Relaxed structures from a DFT study of Co at the Σ5 (210)[001] symmetric tilt grain boundary in fcc Ir

They can include metastable forms and reference structures, such as a clean host or a free molecule. Learned potentials proposed many of the starting structures, and made any amorphous part.

A periodic cell (CoIr149, net moment 2.6 μB), relaxed in r2SCAN with the first 25 atoms held:
150
Lattice="9.6125 4.2988 0 0 8.5976 0 0 0 26.6006" pbc="T T T"
Ir 0 0.479 1.174
Ir 1.923 4.778 1.174
Ir 5.767 4.778 1.174
Ir 3.845 9.077 1.174
Ir 7.69 9.077 1.174
Ir 0 3.017 1.84
Ir 3.845 3.017 1.84
Ir 1.923 7.316 1.84
Ir 5.767 7.316 1.84
Ir 7.69 11.615 1.84
Ir 0 2.996 24.702
Ir 3.845 2.996 24.702
Ir 1.923 7.295 24.702
Ir 5.767 7.295 24.702
Ir 7.69 11.594 24.702
Ir 0 0.45 25.368
Ir 1.923 4.749 25.368
Ir 5.767 4.749 25.368
Ir 3.845 9.048 25.368
Ir 7.69 9.048 25.368
Ir 1.922 2.208 26.577
Ir 0 6.507 26.577
Ir 3.845 6.507 26.577
Ir 7.69 6.507 26.577
Ir 5.767 10.806 26.577
Ir 1.922 1.299 2.751
Ir 0 5.597 2.751
Ir 3.845 5.595 2.758
Ir 7.69 5.597 2.751
Ir 5.768 9.896 2.751
Ir 1.92 3.856 3.645
Ir 5.77 3.856 3.645
Ir 0.001 8.155 3.645
Ir 3.845 8.157 3.647
Ir 7.689 8.155 3.645
Ir 0 2.155 4.454
Ir 3.845 2.156 4.459
Ir 1.92 6.454 4.455
Ir 5.769 6.454 4.455
Ir 7.69 10.753 4.454
Ir 3.845 4.73 5.322
Ir 7.694 4.729 5.335
Ir 1.923 9.028 5.332
Ir 5.766 9.027 5.332
Ir 9.607 9.028 5.335
Ir 1.923 3.014 6.235
Ir 5.767 3.013 6.235
Ir -0.001 7.31 6.231
Ir 3.845 7.31 6.236
Ir 7.691 7.31 6.231
Ir 0.004 1.302 7.014
Ir 1.923 5.599 7.013
Ir 5.767 5.598 7.013
Ir 3.845 9.906 7.023
Ir 7.686 9.9 7.014
Ir 0 3.88 7.919
Ir 3.845 3.884 7.927
Ir 7.69 3.88 7.919
Ir 1.925 8.181 7.921
Ir 5.765 8.181 7.921
Ir 1.932 2.163 8.795
Ir 3.845 6.445 8.79
Ir 7.691 6.458 8.792
Ir 5.758 10.761 8.795
Ir 9.611 10.758 8.792
Ir 0 0.457 9.595
Ir 1.934 4.746 9.598
Ir 5.756 4.746 9.598
Ir 3.845 9.077 9.608
Ir 7.69 9.055 9.596
Ir 0.016 3.011 10.5
Co 3.845 3.003 10.486
Ir 1.921 7.308 10.492
Ir 5.768 7.308 10.492
Ir 7.674 11.608 10.5
Ir 1.939 1.304 11.393
Ir 0.002 5.589 11.401
Ir 3.844 5.581 11.39
Ir 7.687 5.588 11.401
Ir 5.749 9.902 11.392
Ir 1.965 3.811 12.041
Ir 5.724 3.81 12.041
Ir -0.001 8.134 12.06
Ir 3.845 8.131 12.059
Ir 7.691 8.134 12.061
Ir 3.845 2.075 13.265
Ir 1.923 6.394 13.256
Ir 5.767 6.394 13.256
Ir 9.606 6.394 13.267
Ir 7.697 10.693 13.267
Ir 1.927 3.838 14.453
Ir 5.765 3.838 14.453
Ir 0.002 8.14 14.468
Ir 3.846 8.133 14.469
Ir 7.69 8.14 14.468
Ir 1.919 1.294 15.131
Ir 0.006 5.592 15.129
Ir 3.846 5.59 15.129
Ir 7.685 5.592 15.129
Ir 5.773 9.892 15.131
Ir 0.002 3.012 16.037
Ir 3.846 3.01 16.032
Ir 1.923 7.312 16.042
Ir 5.768 7.312 16.043
Ir 7.689 11.61 16.037
Ir 1.922 4.752 16.936
Ir 5.768 4.752 16.936
Ir 9.611 4.752 16.941
Ir 3.845 9.052 16.939
Ir 7.692 9.051 16.941
Ir 1.923 2.154 17.744
Ir 0 6.451 17.745
Ir 3.845 6.45 17.745
Ir 7.691 6.451 17.746
Ir 5.767 10.752 17.744
Ir 0.001 3.875 18.62
Ir 3.846 3.875 18.62
Ir 7.69 3.876 18.62
Ir 1.923 8.175 18.621
Ir 5.768 8.175 18.621
Ir -0.001 1.291 19.527
Ir 1.922 5.589 19.524
Ir 5.767 5.589 19.524
Ir 3.845 9.889 19.526
Ir 7.69 9.888 19.527
Ir 1.923 2.998 20.303
Ir 5.769 2.998 20.303
Ir 0.001 7.296 20.304
Ir 3.846 7.297 20.303
Ir 7.691 7.296 20.304
Ir 0 4.711 21.21
Ir 3.845 4.712 21.209
Ir 7.689 4.712 21.21
Ir 1.922 9.011 21.209
Ir 5.767 9.011 21.209
Ir 0.001 2.136 22.085
Ir 3.845 2.136 22.086
Ir 1.923 6.434 22.084
Ir 5.768 6.434 22.084
Ir 7.69 10.734 22.085
Ir 1.923 3.835 22.892
Ir 5.768 3.835 22.892
Ir 0 8.134 22.892
Ir 3.845 8.134 22.892
Ir 7.69 8.134 22.892
Ir 1.922 1.277 23.789
Ir 0 5.576 23.788
Ir 3.845 5.575 23.788
Ir 7.69 5.576 23.788
Ir 5.767 9.875 23.789

A periodic cell (CoIr149, net moment 2.4 μB), relaxed in r2SCAN with the first 25 atoms held:
150
Lattice="9.6125 4.2988 0 0 8.5976 0 0 0 26.6006" pbc="T T T"
Ir 0 0.479 1.174
Ir 1.923 4.778 1.174
Ir 5.767 4.778 1.174
Ir 3.845 9.077 1.174
Ir 7.69 9.077 1.174
Ir 0 3.017 1.84
Ir 3.845 3.017 1.84
Ir 1.923 7.316 1.84
Ir 5.767 7.316 1.84
Ir 7.69 11.615 1.84
Ir 0 2.996 24.702
Ir 3.845 2.996 24.702
Ir 1.923 7.295 24.702
Ir 5.767 7.295 24.702
Ir 7.69 11.594 24.702
Ir 0 0.45 25.368
Ir 1.923 4.749 25.368
Ir 5.767 4.749 25.368
Ir 3.845 9.048 25.368
Ir 7.69 9.048 25.368
Ir 1.922 2.208 26.577
Ir 0 6.507 26.577
Ir 3.845 6.507 26.577
Ir 7.69 6.507 26.577
Ir 5.767 10.806 26.577
Ir 1.923 1.299 2.75
Ir 0 5.598 2.749
Ir 7.69 5.598 2.749
Ir 5.767 9.897 2.749
Ir 3.845 5.597 2.753
Ir 1.922 3.858 3.643
Ir 5.768 3.858 3.644
Ir 0 8.157 3.644
Ir 3.845 8.156 3.644
Ir 7.689 8.156 3.644
Ir -0.001 2.157 4.453
Ir 3.845 2.155 4.452
Ir 1.922 6.455 4.454
Ir 5.768 6.455 4.453
Ir 7.69 10.754 4.453
Ir 3.844 4.729 5.332
Ir 7.69 4.731 5.328
Ir 1.921 9.03 5.328
Ir 5.767 9.03 5.328
Ir 9.611 9.029 5.327
Ir 1.921 3.016 6.229
Ir 5.768 3.016 6.229
Ir -0.001 7.314 6.228
Ir 3.845 7.315 6.233
Ir 7.69 7.314 6.229
Ir 0.001 1.308 7.009
Ir 1.92 5.607 7.009
Ir 5.769 5.606 7.009
Ir 3.844 9.907 7.011
Ir 7.688 9.906 7.008
Ir 3.845 3.892 7.907
Ir 7.692 3.889 7.92
Ir 1.923 8.187 7.916
Ir 5.766 8.187 7.915
Ir 9.61 8.188 7.92
Ir 1.923 2.168 8.788
Ir 0.002 6.462 8.782
Ir 3.844 6.463 8.792
Ir 7.687 6.462 8.782
Ir 5.765 10.765 8.788
Ir 1.924 4.761 9.597
Ir 5.764 4.761 9.597
Ir 9.611 4.761 9.592
Ir 3.844 9.069 9.605
Ir 7.689 9.06 9.592
Ir 3.844 3.03 10.517
Ir 1.923 7.317 10.497
Ir 5.766 7.317 10.497
Ir 9.61 7.312 10.492
Ir 7.691 11.611 10.492
Ir 1.917 1.298 11.38
Ir 3.844 5.587 11.409
Ir 7.693 5.599 11.397
Ir 5.771 9.896 11.381
Ir 9.607 9.899 11.396
Ir 1.911 3.844 12.076
Ir 5.777 3.845 12.076
Ir 3.844 8.147 12.071
Ir 7.691 8.141 12.066
Ir 9.61 12.44 12.066
Co 3.84 2.011 13.269
Ir 0.011 2.088 13.271
Ir 1.916 6.403 13.271
Ir 5.772 6.404 13.272
Ir 7.678 10.685 13.273
Ir 1.912 3.826 14.463
Ir 5.779 3.826 14.463
Ir 3.846 8.127 14.469
Ir 7.693 8.123 14.473
Ir 9.611 12.422 14.473
Ir 3.846 5.571 15.132
Ir 7.694 5.585 15.144
Ir 9.61 9.883 15.144
Ir 1.918 1.284 15.16
Ir 5.772 9.88 15.159
Ir 3.845 3.014 16.021
Ir 1.924 7.301 16.043
Ir 5.767 7.301 16.043
Ir 9.611 7.296 16.048
Ir 7.692 11.594 16.048
Ir -0.001 0.442 16.947
Ir 1.926 4.741 16.941
Ir 5.765 4.741 16.941
Ir 3.845 9.05 16.932
Ir 7.691 9.04 16.947
Ir 3.845 6.442 17.749
Ir 1.924 2.147 17.752
Ir 0.003 6.442 17.759
Ir 7.688 6.442 17.758
Ir 5.766 10.745 17.752
Ir 3.846 3.873 18.634
Ir 7.693 3.87 18.621
Ir 1.924 8.168 18.625
Ir 5.767 8.168 18.625
Ir 9.611 8.168 18.621
Ir 0.001 1.286 19.53
Ir 1.92 5.585 19.53
Ir 5.769 5.585 19.53
Ir 3.844 9.886 19.527
Ir 7.689 9.884 19.53
Ir 1.922 2.994 20.31
Ir 5.77 2.993 20.31
Ir 0.001 7.292 20.31
Ir 3.846 7.293 20.306
Ir 7.691 7.292 20.31
Ir 3.845 4.707 21.208
Ir 7.69 4.707 21.212
Ir 1.922 9.007 21.212
Ir 5.767 9.007 21.212
Ir 9.611 9.007 21.213
Ir 0 2.133 22.087
Ir 3.845 2.132 22.089
Ir 1.922 6.432 22.087
Ir 5.768 6.432 22.087
Ir 7.691 10.731 22.087
Ir 1.922 3.833 22.896
Ir 5.768 3.833 22.895
Ir 0 8.132 22.895
Ir 3.845 8.131 22.894
Ir 7.69 8.132 22.896
Ir 1.923 1.276 23.789
Ir 0 5.574 23.79
Ir 3.845 5.573 23.786
Ir 7.69 5.574 23.79
Ir 5.767 9.873 23.789

A slab (CoIr149, net moment 2.1 μB), relaxed in r2SCAN with the first 25 atoms held:
150
Lattice="9.6125 4.2988 0 0 8.5976 0 0 0 38" pbc="T T F"
Ir 3.841 2.992 17.566
Ir 1.919 7.29 17.566
Ir 5.764 7.291 17.566
Ir 9.609 7.291 17.566
Ir 7.686 11.589 17.566
Ir 1.919 4.738 18.228
Ir 5.764 4.738 18.228
Ir 9.609 4.738 18.228
Ir 3.841 9.037 18.228
Ir 7.686 9.037 18.228
Ir 1.919 2.225 19.44
Ir 3.841 6.523 19.44
Ir 7.686 6.523 19.44
Ir 5.764 10.822 19.44
Ir 9.609 10.822 19.44
Ir 1.919 4.814 20.633
Ir 5.764 4.814 20.633
Ir 9.609 4.814 20.633
Ir 3.841 9.113 20.633
Ir 7.686 9.113 20.633
Ir 3.841 3.043 21.301
Ir 1.919 7.341 21.301
Ir 5.764 7.341 21.301
Ir 9.609 7.341 21.301
Ir 7.686 11.64 21.301
Ir 0.001 2.11 6.498
Ir 3.846 2.11 6.498
Ir 1.923 6.409 6.498
Ir 5.768 6.409 6.498
Ir 7.691 10.708 6.498
Ir 1.922 3.818 7.243
Ir 5.767 3.818 7.243
Ir -0.001 8.117 7.243
Ir 3.844 8.117 7.243
Ir 7.689 8.117 7.243
Ir 1.922 1.221 7.984
Ir 0 5.52 7.984
Ir 3.845 5.52 7.984
Ir 7.69 5.52 7.984
Ir 5.767 9.819 7.984
Ir -0.001 3.004 8.925
Ir 3.844 3.005 8.925
Ir 1.922 7.303 8.925
Ir 5.766 7.303 8.925
Ir 7.689 11.602 8.925
Ir 1.921 4.724 9.799
Ir 5.766 4.724 9.799
Ir 9.611 4.724 9.799
Ir 3.844 9.023 9.799
Ir 7.689 9.023 9.799
Ir 1.921 2.12 10.61
Ir 3.844 6.419 10.61
Ir 7.689 6.419 10.61
Ir 5.766 10.718 10.61
Ir 9.611 10.718 10.61
Ir 3.843 3.843 11.49
Ir 7.688 3.843 11.49
Ir 1.921 8.142 11.49
Ir 5.766 8.142 11.49
Ir 9.611 8.142 11.49
Ir 1.92 5.558 12.368
Ir 5.765 5.558 12.368
Ir 9.61 5.558 12.368
Ir 3.842 9.857 12.368
Ir 7.687 9.857 12.368
Ir 1.921 2.971 13.17
Ir 5.766 2.971 13.17
Ir 3.843 7.27 13.17
Ir 7.688 7.27 13.17
Ir 9.61 11.569 13.17
Ir 3.842 4.697 14.085
Ir 7.687 4.697 14.085
Ir 1.92 8.996 14.085
Ir 5.765 8.996 14.085
Ir 9.61 8.996 14.085
Ir 3.842 2.117 14.94
Ir 1.92 6.416 14.941
Ir 5.765 6.416 14.941
Ir 9.61 6.416 14.941
Ir 7.687 10.715 14.941
Ir 1.92 3.817 15.751
Ir 5.765 3.817 15.751
Ir 3.842 8.116 15.751
Ir 7.687 8.116 15.751
Ir 9.61 12.415 15.751
Ir 1.919 1.272 16.656
Ir 3.841 5.571 16.656
Ir 7.686 5.571 16.657
Ir 5.763 9.87 16.656
Ir 9.608 9.869 16.656
Ir 1.919 1.321 22.219
Ir 3.84 5.622 22.218
Ir 7.687 5.622 22.216
Ir 5.763 9.921 22.217
Ir 9.61 9.921 22.218
Ir 1.92 3.883 23.095
Ir 5.766 3.884 23.096
Ir 3.842 8.184 23.097
Ir 7.686 8.183 23.096
Ir 9.61 12.482 23.097
Ir 3.842 2.183 23.915
Ir 1.919 6.478 23.923
Ir 5.762 6.48 23.912
Ir 9.608 6.481 23.914
Ir 7.687 10.779 23.912
Ir 3.846 4.752 24.799
Ir 7.687 4.753 24.796
Ir 1.92 9.052 24.799
Ir 5.765 9.051 24.796
Ir 9.606 9.051 24.799
Ir 1.919 3.04 25.672
Ir 5.763 3.039 25.668
Ir 3.844 7.338 25.674
Ir 7.688 7.337 25.667
Ir 9.606 11.636 25.674
Ir 1.92 5.633 26.486
Ir 5.766 5.632 26.501
Ir 9.611 5.631 26.499
Ir 3.841 9.93 26.499
Ir 7.686 9.931 26.502
Ir 0 3.906 27.384
Ir 3.84 3.906 27.384
Ir 7.684 3.911 27.375
Ir 1.92 8.202 27.386
Ir 5.768 8.21 27.375
Ir 1.921 2.216 28.224
Ir 3.843 6.501 28.213
Ir 7.688 6.504 28.209
Ir 5.765 10.803 28.208
Ir 9.611 10.8 28.214
Ir 1.919 4.8 29.063
Ir 5.77 4.782 29.068
Ir 9.607 4.792 29.064
Ir 3.845 9.091 29.064
Ir 7.681 9.081 29.068
Ir 0.028 3.013 30.032
Ir 3.814 3.013 30.034
Ir 1.922 7.273 30.035
Ir 5.769 7.317 29.994
Ir 7.685 11.616 29.994
Ir 1.921 1.268 30.729
Ir 3.867 5.601 30.747
Ir 9.587 9.9 30.748
Ir 7.693 5.61 30.765
Ir 5.761 9.909 30.765
Co 1.92 3.908 31.45
Ir 5.764 3.879 31.488
Ir 3.858 8.182 31.496
Ir 7.693 8.178 31.488
Ir 9.598 12.481 31.495

A slab (CoIr149, net moment 2.7 μB), relaxed in r2SCAN with the first 25 atoms held:
150
Lattice="9.6125 4.2988 0 0 8.5976 0 0 0 38" pbc="T T F"
Ir 3.841 2.992 17.566
Ir 1.919 7.29 17.566
Ir 5.764 7.291 17.566
Ir 9.609 7.291 17.566
Ir 7.686 11.589 17.566
Ir 1.919 4.738 18.228
Ir 5.764 4.738 18.228
Ir 9.609 4.738 18.228
Ir 3.841 9.037 18.228
Ir 7.686 9.037 18.228
Ir 1.919 2.225 19.44
Ir 3.841 6.523 19.44
Ir 7.686 6.523 19.44
Ir 5.764 10.822 19.44
Ir 9.609 10.822 19.44
Ir 1.919 4.814 20.633
Ir 5.764 4.814 20.633
Ir 9.609 4.814 20.633
Ir 3.841 9.113 20.633
Ir 7.686 9.113 20.633
Ir 3.841 3.043 21.301
Ir 1.919 7.341 21.301
Ir 5.764 7.341 21.301
Ir 9.609 7.341 21.301
Ir 7.686 11.64 21.301
Ir 1.937 6.407 6.513
Ir 5.752 6.407 6.512
Ir 9.611 6.41 6.507
Ir 7.689 10.709 6.507
Ir 3.845 2.169 6.565
Ir 1.944 3.821 7.262
Ir 5.742 3.822 7.261
Ir 3.843 8.13 7.259
Ir 7.69 8.124 7.251
Ir 9.609 12.422 7.25
Ir 1.935 1.235 8.004
Ir -0.001 5.528 7.995
Ir 3.843 5.524 8.028
Ir 7.687 5.528 7.995
Ir 5.752 9.833 8.006
Ir 0.015 3.012 8.93
Co 3.842 3.03 8.946
Ir 1.919 7.307 8.932
Ir 5.767 7.307 8.932
Ir 7.671 11.61 8.931
Ir 1.933 4.711 9.794
Ir 5.753 4.711 9.794
Ir 9.607 4.729 9.804
Ir 3.843 9.043 9.797
Ir 7.69 9.028 9.804
Ir 1.932 2.128 10.604
Ir 3.843 6.412 10.616
Ir 7.688 6.427 10.614
Ir 5.753 10.726 10.605
Ir 9.609 10.726 10.614
Ir 7.689 3.842 11.489
Ir 3.842 3.85 11.491
Ir 1.92 8.147 11.491
Ir 5.764 8.147 11.492
Ir 9.608 8.141 11.488
Ir 1.916 5.559 12.365
Ir 5.766 5.559 12.365
Ir 9.609 5.559 12.371
Ir 3.841 9.868 12.359
Ir 7.686 9.858 12.371
Ir 1.917 2.975 13.167
Ir 5.767 2.975 13.168
Ir 3.842 7.274 13.17
Ir 7.686 7.273 13.175
Ir 9.61 11.572 13.175
Ir 3.842 4.699 14.08
Ir 7.689 4.7 14.08
Ir 1.92 9.001 14.083
Ir 5.763 9.001 14.084
Ir 9.606 8.999 14.08
Ir 3.842 2.12 14.939
Ir 1.918 6.419 14.94
Ir 5.766 6.419 14.94
Ir 9.608 6.419 14.942
Ir 7.687 10.717 14.942
Ir 1.917 3.821 15.751
Ir 5.766 3.821 15.751
Ir 3.841 8.119 15.752
Ir 7.686 8.118 15.753
Ir 9.61 12.417 15.753
Ir 3.841 5.566 16.644
Ir 1.918 1.274 16.655
Ir 7.686 5.571 16.656
Ir 5.763 9.872 16.656
Ir 9.608 9.87 16.656
Ir 1.919 1.322 22.217
Ir 3.841 5.622 22.216
Ir 7.686 5.621 22.217
Ir 5.763 9.92 22.217
Ir 9.608 9.92 22.217
Ir 1.92 3.885 23.098
Ir 5.765 3.884 23.098
Ir 3.842 8.183 23.098
Ir 7.687 8.184 23.098
Ir 9.61 12.482 23.098
Ir 3.841 2.182 23.914
Ir 1.919 6.48 23.914
Ir 5.763 6.481 23.914
Ir 9.609 6.481 23.914
Ir 7.686 10.779 23.914
Ir 3.842 4.752 24.798
Ir 7.687 4.752 24.798
Ir 1.92 9.051 24.798
Ir 5.765 9.051 24.798
Ir 9.61 9.051 24.798
Ir 1.919 3.038 25.672
Ir 5.764 3.038 25.672
Ir 3.841 7.337 25.672
Ir 7.686 7.337 25.672
Ir 9.609 11.636 25.672
Ir 1.92 5.63 26.498
Ir 5.765 5.63 26.498
Ir 9.61 5.63 26.498
Ir 3.842 9.929 26.498
Ir 7.687 9.929 26.498
Ir 3.842 3.906 27.381
Ir 7.687 3.907 27.381
Ir 1.919 8.205 27.381
Ir 5.764 8.205 27.381
Ir 9.609 8.205 27.381
Ir 1.921 2.207 28.215
Ir 3.843 6.506 28.215
Ir 7.688 6.506 28.215
Ir 5.766 10.805 28.215
Ir 9.611 10.805 28.215
Ir 1.919 4.791 29.068
Ir 5.764 4.791 29.068
Ir 9.609 4.791 29.068
Ir 3.842 9.089 29.068
Ir 7.687 9.089 29.068
Ir -0.001 3.008 30.011
Ir 3.844 3.008 30.011
Ir 1.922 7.307 30.011
Ir 5.767 7.307 30.011
Ir 7.689 11.606 30.011
Ir 1.921 1.306 30.764
Ir 3.843 5.605 30.764
Ir 7.688 5.605 30.764
Ir 5.766 9.904 30.764
Ir 9.611 9.904 30.764
Ir 1.922 3.89 31.499
Ir 5.767 3.89 31.499
Ir 0 8.189 31.499
Ir 3.845 8.189 31.499
Ir 7.69 8.189 31.499

A slab (CoIr149, net moment 2.9 μB), relaxed in r2SCAN with the first 25 atoms held:
150
Lattice="9.6125 4.2988 0 0 8.5976 0 0 0 38" pbc="T T F"
Ir 3.841 2.992 17.566
Ir 1.919 7.29 17.566
Ir 5.764 7.291 17.566
Ir 9.609 7.291 17.566
Ir 7.686 11.589 17.566
Ir 1.919 4.738 18.228
Ir 5.764 4.738 18.228
Ir 9.609 4.738 18.228
Ir 3.841 9.037 18.228
Ir 7.686 9.037 18.228
Ir 1.919 2.225 19.44
Ir 3.841 6.523 19.44
Ir 7.686 6.523 19.44
Ir 5.764 10.822 19.44
Ir 9.609 10.822 19.44
Ir 1.919 4.814 20.633
Ir 5.764 4.814 20.633
Ir 9.609 4.814 20.633
Ir 3.841 9.113 20.633
Ir 7.686 9.113 20.633
Ir 3.841 3.043 21.301
Ir 1.919 7.341 21.301
Ir 5.764 7.341 21.301
Ir 9.609 7.341 21.301
Ir 7.686 11.64 21.301
Ir -0.001 2.117 6.497
Ir 3.844 2.117 6.497
Ir 1.922 6.416 6.497
Ir 5.767 6.416 6.497
Ir 7.689 10.715 6.498
Ir 1.92 3.825 7.242
Ir 5.765 3.825 7.242
Ir 3.843 8.124 7.242
Ir 7.688 8.124 7.242
Ir 9.61 12.423 7.242
Ir 1.921 1.227 7.984
Ir 3.843 5.526 7.984
Ir 7.688 5.526 7.984
Ir 5.766 9.825 7.984
Ir 9.611 9.825 7.984
Ir 3.843 3.01 8.925
Ir 1.92 7.309 8.925
Ir 5.765 7.309 8.925
Ir 9.61 7.309 8.925
Ir 7.688 11.608 8.925
Ir 1.92 4.73 9.799
Ir 5.765 4.73 9.799
Ir 9.61 4.73 9.799
Ir 3.843 9.028 9.799
Ir 7.688 9.028 9.799
Ir 1.92 2.126 10.61
Ir 3.842 6.424 10.61
Ir 7.687 6.424 10.61
Ir 5.765 10.723 10.61
Ir 9.61 10.723 10.61
Ir 3.842 3.848 11.49
Ir 7.687 3.848 11.49
Ir 1.92 8.147 11.489
Ir 5.764 8.147 11.489
Ir 9.61 8.147 11.49
Ir 1.919 5.562 12.367
Ir 5.764 5.562 12.367
Ir 9.609 5.562 12.367
Ir 3.841 9.861 12.367
Ir 7.686 9.861 12.367
Ir 1.92 2.975 13.169
Ir 5.765 2.975 13.169
Ir 3.842 7.274 13.17
Ir 7.687 7.274 13.169
Ir 9.61 11.573 13.17
Ir 3.842 4.7 14.084
Ir 7.687 4.7 14.085
Ir 1.919 8.999 14.084
Ir 5.764 8.999 14.084
Ir 9.609 8.999 14.084
Ir 3.842 2.119 14.94
Ir 1.919 6.418 14.94
Ir 5.764 6.418 14.941
Ir 9.609 6.418 14.94
Ir 7.687 10.717 14.94
Ir 1.919 3.819 15.751
Ir 5.764 3.819 15.751
Ir 3.842 8.118 15.751
Ir 7.687 8.118 15.751
Ir 9.609 12.417 15.751
Ir 1.919 1.273 16.656
Ir 3.841 5.572 16.657
Ir 7.686 5.572 16.656
Ir 5.763 9.87 16.656
Ir 9.608 9.871 16.656
Ir 1.918 1.323 22.217
Ir 3.841 5.62 22.221
Ir 7.686 5.621 22.218
Ir 5.764 9.921 22.217
Ir 9.608 9.92 22.218
Ir 1.916 3.884 23.096
Ir 5.769 3.884 23.096
Ir 3.842 8.185 23.098
Ir 7.686 8.184 23.097
Ir 9.61 12.483 23.097
Ir 3.841 2.185 23.914
Ir 1.916 6.482 23.912
Ir 5.765 6.482 23.912
Ir 9.607 6.481 23.913
Ir 7.688 10.78 23.913
Ir 3.842 4.759 24.785
Ir 7.691 4.753 24.803
Ir 1.921 9.053 24.801
Ir 5.763 9.053 24.8
Ir 9.606 9.051 24.803
Ir 1.92 3.04 25.675
Ir 5.763 3.041 25.675
Ir 3.842 7.335 25.674
Ir 7.685 7.337 25.675
Ir 9.61 11.636 25.675
Ir 0 1.33 26.496
Ir 1.921 5.629 26.493
Ir 5.764 5.629 26.494
Ir 3.842 9.932 26.503
Ir 7.684 9.928 26.497
Ir 3.842 3.91 27.385
Ir 7.689 3.903 27.383
Ir 1.924 8.204 27.385
Ir 5.76 8.204 27.385
Ir 9.607 8.201 27.383
Ir 1.928 2.204 28.211
Ir 0.004 6.5 28.216
Ir 3.843 6.495 28.22
Ir 7.682 6.5 28.216
Ir 5.758 10.802 28.211
Ir 1.92 4.777 29.064
Ir 5.763 4.777 29.064
Ir 9.611 4.79 29.063
Ir 3.842 9.114 29.084
Ir 7.685 9.089 29.063
Co 3.845 2.977 29.949
Ir 0.012 3.009 30.03
Ir 1.921 7.301 29.997
Ir 5.767 7.302 29.996
Ir 7.676 11.606 30.03
Ir 1.927 1.325 30.773
Ir 3.844 5.582 30.771
Ir 7.693 5.598 30.759
Ir 5.759 9.924 30.772
Ir 9.605 9.897 30.759
Ir 2.035 3.846 31.449
Ir 5.654 3.847 31.45
Ir 0.014 8.179 31.484
Ir 3.844 8.174 31.477
Ir 7.675 8.18 31.484
